Relaxed structures: Pt7Sn

In Pt7Sn, one Sn atom in 4 was replaced by Zn, In or Sb. All runs used one cell of 32 atoms, in which the atoms and the lattice relaxed.

Pt7Sn (Fm-3m), relaxed in vdW-DF2 (VASP):
{"group": "Fm-3m", "cell": {"a": 8.319}, "sites": [["Pt", "4a", 0, 0, 0], ["Pt", "24d", 0, 0.25, 0.25], ["Sn", "4b", 0, 0, 0.5]]}

Pt7Sn (Fm-3m), relaxed in HSE06 (our DFT code):
{"group": "Fm-3m", "cell": {"a": 7.942}, "sites": [["Pt", "4a", 0, 0, 0], ["Pt", "24d", 0, 0.25, 0.25], ["Sn", "4b", 0, 0, 0.5]]}

Zn substituting for Sn in Pt7Sn (Fm-3m), 1 in 4, relaxed in r2SCAN (our DFT code):
{"group": "Pm-3m", "cell": {"a": 7.934}, "sites": [["Pt", "1a", 0, 0, 0], ["Pt", "3c", 0, 0.5, 0.5], ["Pt", "12i", 0, 0.2515, 0.2515], ["Pt", "12j", 0.2538, 0.2538, 0.5], ["Sn", "3d", 0, 0, 0.5], ["Zn", "1b", 0.5, 0.5, 0.5]]}

Zn substituting for Sn in Pt7Sn (Fm-3m), 1 in 4, relaxed in PBEsol (our DFT code):
{"group": "Pm-3m", "cell": {"a": 7.892}, "sites": [["Pt", "1a", 0, 0, 0], ["Pt", "3c", 0, 0.5, 0.5], ["Pt", "12i", 0, 0.2515, 0.2515], ["Pt", "12j", 0.2538, 0.2538, 0.5], ["Sn", "3d", 0, 0, 0.5], ["Zn", "1b", 0.5, 0.5, 0.5]]}

Zn substituting for Sn in Pt7Sn (Fm-3m), 1 in 4, relaxed in vdW-DF2 (VASP):
{"group": "Pm-3m", "cell": {"a": 8.284}, "sites": [["Pt", "1a", 0, 0, 0], ["Pt", "3c", 0, 0.5, 0.5], ["Pt", "12i", 0, 0.2518, 0.2518], ["Pt", "12j", 0.2548, 0.2548, 0.5], ["Sn", "3d", 0, 0, 0.5], ["Zn", "1b", 0.5, 0.5, 0.5]]}

Zn substituting for Sn in Pt7Sn (Fm-3m), 1 in 4, relaxed in HSE06 (our DFT code):
{"group": "Pm-3m", "cell": {"a": 7.911}, "sites": [["Pt", "1a", 0, 0, 0], ["Pt", "3c", 0, 0.5, 0.5], ["Pt", "12i", 0, 0.2517, 0.2517], ["Pt", "12j", 0.2535, 0.2535, 0.5], ["Sn", "3d", 0, 0, 0.5], ["Zn", "1b", 0.5, 0.5, 0.5]]}

In substituting for Sn in Pt7Sn (Fm-3m), 1 in 4, relaxed in r2SCAN (our DFT code):
{"group": "Pm-3m", "cell": {"a": 7.963}, "sites": [["In", "1b", 0.5, 0.5, 0.5], ["Pt", "1a", 0, 0, 0], ["Pt", "3c", 0, 0.5, 0.5], ["Pt", "12i", 0, 0.2504, 0.2504], ["Pt", "12j", 0.2501, 0.2501, 0.5], ["Sn", "3d", 0, 0, 0.5]]}

In substituting for Sn in Pt7Sn (Fm-3m), 1 in 4, relaxed in PBEsol (our DFT code):
{"group": "Pm-3m", "cell": {"a": 7.921}, "sites": [["In", "1b", 0.5, 0.5, 0.5], ["Pt", "1a", 0, 0, 0], ["Pt", "3c", 0, 0.5, 0.5], ["Pt", "12i", 0, 0.2503, 0.2503], ["Pt", "12j", 0.2502, 0.2502, 0.5], ["Sn", "3d", 0, 0, 0.5]]}

In substituting for Sn in Pt7Sn (Fm-3m), 1 in 4, relaxed in vdW-DF2 (VASP):
{"group": "Pm-3m", "cell": {"a": 8.314}, "sites": [["In", "1b", 0.5, 0.5, 0.5], ["Pt", "1a", 0, 0, 0], ["Pt", "3c", 0, 0.5, 0.5], ["Pt", "12i", 0, 0.2504, 0.2504], ["Pt", "12j", 0.2508, 0.2508, 0.5], ["Sn", "3d", 0, 0, 0.5]]}

In substituting for Sn in Pt7Sn (Fm-3m), 1 in 4, relaxed in HSE06 (our DFT code):
{"group": "Pm-3m", "cell": {"a": 7.939}, "sites": [["In", "1b", 0.5, 0.5, 0.5], ["Pt", "1a", 0, 0, 0], ["Pt", "3c", 0, 0.5, 0.5], ["Pt", "12i", 0, 0.2503, 0.2503], ["Pt", "12j", 0.25, 0.25, 0.5], ["Sn", "3d", 0, 0, 0.5]]}

Sb substituting for Sn in Pt7Sn (Fm-3m), 1 in 4, relaxed in r2SCAN (our DFT code):
{"group": "Pm-3m", "cell": {"a": 7.971}, "sites": [["Pt", "1a", 0, 0, 0], ["Pt", "3c", 0, 0.5, 0.5], ["Pt", "12i", 0, 0.25, 0.25], ["Pt", "12j", 0.2496, 0.2496, 0.5], ["Sb", "1b", 0.5, 0.5, 0.5], ["Sn", "3d", 0, 0, 0.5]]}

Sb substituting for Sn in Pt7Sn (Fm-3m), 1 in 4, relaxed in PBEsol (our DFT code):
{"group": "Pm-3m", "cell": {"a": 7.929}, "sites": [["Pt", "1a", 0, 0, 0], ["Pt", "3c", 0, 0.5, 0.5], ["Pt", "12i", 0, 0.25, 0.25], ["Pt", "12j", 0.2496, 0.2496, 0.5], ["Sb", "1b", 0.5, 0.5, 0.5], ["Sn", "3d", 0, 0, 0.5]]}

Sb substituting for Sn in Pt7Sn (Fm-3m), 1 in 4, relaxed in vdW-DF2 (VASP):
{"group": "Pm-3m", "cell": {"a": 8.325}, "sites": [["Pt", "1a", 0, 0, 0], ["Pt", "3c", 0, 0.5, 0.5], ["Pt", "12i", 0, 0.2501, 0.2501], ["Pt", "12j", 0.2494, 0.2494, 0.5], ["Sb", "1b", 0.5, 0.5, 0.5], ["Sn", "3d", 0, 0, 0.5]]}

Sb substituting for Sn in Pt7Sn (Fm-3m), 1 in 4, relaxed in HSE06 (our DFT code):
{"group": "Pm-3m", "cell": {"a": 7.946}, "sites": [["Pt", "1a", 0, 0, 0], ["Pt", "3c", 0, 0.5, 0.5], ["Pt", "12i", 0, 0.2501, 0.2501], ["Pt", "12j", 0.2498, 0.2498, 0.5], ["Sb", "1b", 0.5, 0.5, 0.5], ["Sn", "3d", 0, 0, 0.5]]}
